Relaxed structures: Sb3AsTe3

One point defect at a time was put into Sb3AsTe3: Sb-on-As antisite; Te vacancy (site 1 of 3); Te vacancy (site 2 of 3). The perfect cell has 42 atoms. Its lattice was held, and the atoms relaxed.

Sb3AsTe3 (C2/m), relaxed in rVV10:
{"group": "C2/m", "cell": {"a": 7.463, "b": 4.318, "c": 28.089, "beta": 95.0}, "sites": [["As", "4i", 0.1801, 0.5, 0.0376], ["Sb", "4i", 0.0289, 0, 0.0859], ["Sb", "4i", 0.0373, 0.5, 0.6129], ["Sb", "4i", 0.2473, 0.5, 0.2407], ["Te", "4i", 0.1049, 0, 0.3138], ["Te", "4i", 0.1066, 0.5, 0.822], ["Te", "4i", 0.1835, 0, 0.5503]]}

A neutral Sb-on-As antisite in Sb3AsTe3 (C2/m), 42-atom cell, relaxed in rVV10:
42
Lattice="-6.4698 3.7429 0.0028 -0.0065 7.4745 -0.0028 -2.1365 -1.2335 -27.9809" pbc="T T T"
As -6.461 3.748 -26.858
As -2.144 3.744 -26.86
As -4.306 7.488 -26.86
Sb -4.299 2.517 -25.508
Sb -6.446 6.236 -25.508
Sb -2.157 6.233 -25.512
Te -2.147 1.253 -22.972
Te -4.306 4.992 -22.977
Te -6.464 8.731 -22.972
Sb -6.459 3.749 -21.217
Sb -2.148 3.746 -21.22
Sb -4.306 7.484 -21.22
Te -4.303 2.501 -19.182
Te -6.462 6.24 -19.182
Te -2.151 6.237 -19.187
Sb -2.148 1.253 -17.138
Sb -4.308 4.991 -17.139
Sb -6.466 8.73 -17.138
Te -6.46 3.749 -15.389
Te -2.15 3.745 -15.391
Te -4.308 7.483 -15.391
Te -4.305 2.5 -12.613
Te -6.463 6.239 -12.613
Te -2.153 6.235 -12.616
Sb -2.147 1.252 -10.865
Sb -4.305 4.993 -10.864
Sb -6.465 8.732 -10.865
Te -2.151 3.739 -8.824
Te -6.457 3.75 -8.822
Te -4.314 7.485 -8.824
Sb -4.306 2.499 -6.777
Sb -6.465 6.238 -6.777
Sb -2.154 6.235 -6.8
Te -2.148 1.234 -5.031
Te -4.292 5 -5.032
Te -6.482 8.74 -5.031
Sb -2.155 3.622 -2.45
Sb -4.417 7.54 -2.45
Sb -6.364 3.804 -2.447
As -4.307 2.498 -1.048
As -6.466 6.238 -1.048
Sb -2.155 6.234 -0.979

A neutral Te vacancy (site 1 of 3) in Sb3AsTe3 (C2/m), 42-atom cell, relaxed in rVV10:
41
Lattice="-6.4698 3.7429 0.0028 -0.0065 7.4745 -0.0028 -2.1365 -1.2335 -27.9809" pbc="T T T"
As -6.413 3.775 -26.882
As -2.1 3.78 -26.9
As -4.253 7.509 -26.9
Sb -4.245 2.533 -25.56
Sb -6.405 6.275 -25.56
Sb -2.113 6.258 -25.502
Te -2.132 1.286 -22.955
Te -4.366 4.958 -22.997
Te -6.429 8.728 -22.955
Sb -2.187 3.999 -21.295
Sb -4.107 7.324 -21.295
Sb -7.025 3.422 -21.022
Te -4.348 2.498 -19.187
Te -6.487 6.202 -19.187
Sb -4.409 4.932 -17.254
Sb -2.203 1.311 -17.223
Sb -6.443 8.654 -17.223
Te -2.175 3.649 -15.457
Te -6.423 3.77 -15.468
Te -4.404 7.51 -15.457
Te -4.299 2.508 -12.59
Te -6.454 6.24 -12.59
Te -2.141 6.242 -12.628
Sb -2.141 1.265 -10.848
Sb -4.303 4.994 -10.845
Sb -6.452 8.73 -10.848
Te -6.446 3.756 -8.791
Te -2.137 3.751 -8.797
Te -4.296 7.491 -8.797
Sb -4.292 2.508 -6.74
Sb -6.45 6.247 -6.74
Sb -2.139 6.243 -6.737
Te -2.131 1.264 -4.98
Te -4.291 5.001 -4.981
Te -6.447 8.74 -4.98
Sb -6.426 3.768 -2.368
Sb -2.117 3.76 -2.387
Sb -4.278 7.504 -2.387
As -4.264 2.52 -1.026
As -6.426 6.265 -1.026
As -2.122 6.253 -1.032

A neutral Te vacancy (site 2 of 3) in Sb3AsTe3 (C2/m), 42-atom cell, relaxed in rVV10:
41
Lattice="-6.4698 3.7429 0.0028 -0.0065 7.4745 -0.0028 -2.1365 -1.2335 -27.9809" pbc="T T T"
As -2.148 3.748 -26.933
As -6.453 3.753 -26.929
As -4.305 7.483 -26.933
Sb -4.298 2.502 -25.574
Sb -6.458 6.244 -25.574
Sb -2.146 6.239 -25.578
Te -4.302 4.995 -22.955
Te -2.142 1.256 -22.949
Te -6.46 8.734 -22.949
Sb -2.144 3.732 -21.186
Sb -6.442 3.759 -21.181
Sb -4.316 7.494 -21.186
Te -4.3 2.503 -19.153
Te -6.459 6.242 -19.153
Te -2.146 6.239 -19.111
Sb -2.144 1.245 -17.059
Sb -4.295 4.998 -17.062
Sb -6.47 8.738 -17.059
Te -6.493 3.73 -15.309
Te -2.147 3.789 -15.312
Te -4.268 7.464 -15.312
Te -4.308 2.501 -12.523
Te -6.464 6.236 -12.523
Sb -2.152 1.082 -10.925
Sb -4.149 5.083 -10.924
Sb -6.615 8.813 -10.925
Te -2.156 3.685 -8.864
Te -6.416 3.774 -8.861
Te -4.363 7.508 -8.864
Sb -2.153 6.235 -6.993
Sb -4.309 2.498 -6.725
Sb -6.467 6.236 -6.725
Te -2.154 1.222 -5.035
Te -4.286 5.004 -5.037
Te -6.495 8.741 -5.035
Sb -6.47 3.742 -2.439
Sb -2.16 3.739 -2.444
Sb -4.318 7.478 -2.444
As -4.312 2.495 -1.091
As -6.472 6.236 -1.091
As -2.161 6.231 -1.088
